Relaxed structures: Cmcm NbB(010) on P63/mmc Ti(10-10)

4 cells of NbB(010) on 3 of Ti(10-10), with [101] along [0001]; the film is strained by +2.3% and −4.3% in the plane and +0.8% along its normal. The learned potential PET-MAD placed the film on the substrate, for up to three pairs of terminations. DFT then relaxed up to 6 Å on each side of the interface, with the rest of the substrate held and the rest of the film rigid, and the same atoms of each slab alone.

The interface (24 B, 24 Nb and 30 Ti atoms), relaxed in r2SCAN+rVV10:
78
Lattice="0 4.6375 0 -8.79 0 0 0 0 38.4" pbc="T T F"
Ti -5.872 3.482 7.292
Ti -2.942 3.482 7.292
Ti -0.012 3.482 7.292
Ti -7.335 1.16 8.093
Ti -4.405 1.16 8.093
Ti -1.475 1.16 8.093
Ti -7.331 3.482 9.68
Ti -4.401 3.482 9.68
Ti -1.471 3.482 9.68
Ti -5.864 1.164 10.497
Ti -2.934 1.164 10.497
Ti -0.004 1.164 10.497
Ti -5.86 3.478 12.186
Ti -2.93 3.478 12.186
Ti 0 3.478 12.186
Ti -7.325 1.159 13.032
Ti -4.395 1.159 13.032
Ti -1.465 1.159 13.032
Ti -7.322 3.433 14.657
Ti -1.509 3.48 14.747
Ti -4.352 3.482 14.761
Ti -8.787 1.219 15.485
Ti -5.865 1.225 15.496
Ti -2.918 0.967 15.805
Ti -0.028 3.618 17.028
Ti -5.843 3.645 17.055
Ti -2.92 3.037 17.887
Ti -4.727 0.799 18.113
Ti -1.1 0.776 18.129
Ti -7.32 2.097 18.085
Nb -7.316 0.365 19.845
Nb -5.108 2.871 19.895
Nb -0.744 2.859 19.9
Nb -2.926 0.581 19.981
B -5.127 0.52 20.706
B -0.72 0.516 20.704
B -7.319 2.764 20.683
B -2.926 2.882 20.733
B -6.228 1.65 21.668
B -1.822 1.713 21.733
B -8.428 3.983 21.701
B -4.021 4.008 21.723
Nb -8.415 1.664 22.478
Nb -4.033 1.691 22.497
Nb -6.226 3.982 22.475
Nb -1.823 4.016 22.5
Nb -6.225 1.671 24.321
Nb -1.829 1.679 24.327
Nb -8.419 3.989 24.324
Nb -4.029 3.998 24.327
B -8.421 1.675 25.095
B -4.026 1.675 25.095
B -6.224 3.994 25.095
B -1.829 3.994 25.095
B -7.323 0.517 26.115
B -2.928 0.517 26.115
B -5.125 2.836 26.115
B -0.73 2.836 26.115
Nb -5.125 0.517 26.887
Nb -0.73 0.517 26.887
Nb -7.323 2.835 26.887
Nb -2.928 2.835 26.887
Nb -7.322 0.515 28.705
Nb -2.927 0.515 28.705
Nb -5.124 2.833 28.705
Nb -0.729 2.833 28.705
B -5.125 0.516 29.476
B -0.73 0.516 29.476
B -7.323 2.834 29.476
B -2.928 2.834 29.476
B -6.223 1.673 30.463
B -1.829 1.673 30.463
B -8.421 3.991 30.463
B -4.026 3.991 30.463
Nb -8.42 1.677 31.22
Nb -4.025 1.677 31.22
Nb -6.223 3.995 31.22
Nb -1.828 3.995 31.22

The strained slab of Cmcm NbB(010) alone (24 B and 24 Nb atoms), relaxed in r2SCAN+rVV10:
48
Lattice="0 4.6375 0 -8.79 0 0 0 0 25.6" pbc="T T F"
Nb -7.318 0.463 7.133
Nb -2.923 0.463 7.133
Nb -5.121 2.782 7.133
Nb -0.726 2.782 7.133
B -5.121 0.463 7.922
B -0.726 0.463 7.922
B -7.318 2.782 7.922
B -2.923 2.782 7.922
B -6.22 1.622 8.858
B -1.825 1.622 8.858
B -8.417 3.941 8.858
B -4.022 3.941 8.858
Nb -8.417 1.622 9.667
Nb -4.022 1.622 9.667
Nb -6.22 3.941 9.667
Nb -1.825 3.941 9.667
Nb -6.219 1.622 11.534
Nb -1.825 1.622 11.534
Nb -8.417 3.941 11.534
Nb -4.022 3.941 11.534
B -8.417 1.622 12.291
B -4.022 1.622 12.291
B -6.22 3.941 12.291
B -1.825 3.941 12.291
B -7.319 0.464 13.311
B -2.924 0.464 13.311
B -5.121 2.783 13.311
B -0.726 2.783 13.311
Nb -5.121 0.464 14.082
Nb -0.726 0.464 14.082
Nb -7.319 2.783 14.082
Nb -2.924 2.783 14.082
Nb -7.317 0.462 15.9
Nb -2.922 0.462 15.9
Nb -5.12 2.78 15.9
Nb -0.725 2.78 15.9
B -5.121 0.463 16.672
B -0.726 0.463 16.672
B -7.318 2.781 16.672
B -2.924 2.781 16.672
B -6.219 1.62 17.658
B -1.824 1.62 17.658
B -8.417 3.938 17.658
B -4.022 3.938 17.658
Nb -8.416 1.624 18.416
Nb -4.021 1.624 18.416
Nb -6.219 3.943 18.416
Nb -1.824 3.943 18.416
